Relaxed crystal structures

Sm2C2Te (C2/c), relaxed in r2SCAN:
{"group": "C2/c", "cell": {"a": 14.456, "b": 4.241, "c": 7.186, "beta": 101.65}, "sites": [["Sm", "8f", 0.1511, 0.1876, 0.1408], ["C", "8f", 0.2307, 0.3708, 0.5345], ["Te", "4e", 0, 0.7047, 0.25]]}

Cs2PtC2H2 (C2/m), relaxed in r2SCAN:
{"group": "C2/m", "cell": {"a": 10.512, "b": 5.738, "c": 5.259, "beta": 104.65}, "sites": [["Cs", "4i", 0.3277, 0, 0.3122], ["Pt", "2a", 0, 0, 0], ["C", "4i", 0.0001, 0, 0.3813], ["H", "4g", 0, 0.2873, 0]]}

Cs2PtC2H (Imm2), relaxed in r2SCAN:
{"group": "Imm2", "cell": {"a": 5.211, "b": 10.643, "c": 5.326}, "sites": [["Cs", "4d", 0, 0.3264, 0], ["Pt", "2a", 0, 0, 0.0258], ["C", "4c", 0.3789, 0, 0.002], ["H", "2a", 0, 0, 0.3312]]}

Tm2C2Te (C2/c), relaxed in r2SCAN:
{"group": "C2/c", "cell": {"a": 13.884, "b": 4.06, "c": 6.946, "beta": 102.02}, "sites": [["Tm", "8f", 0.1543, 0.1747, 0.1375], ["C", "8f", 0.2302, 0.3751, 0.5391], ["Te", "4e", 0, 0.7069, 0.25]]}
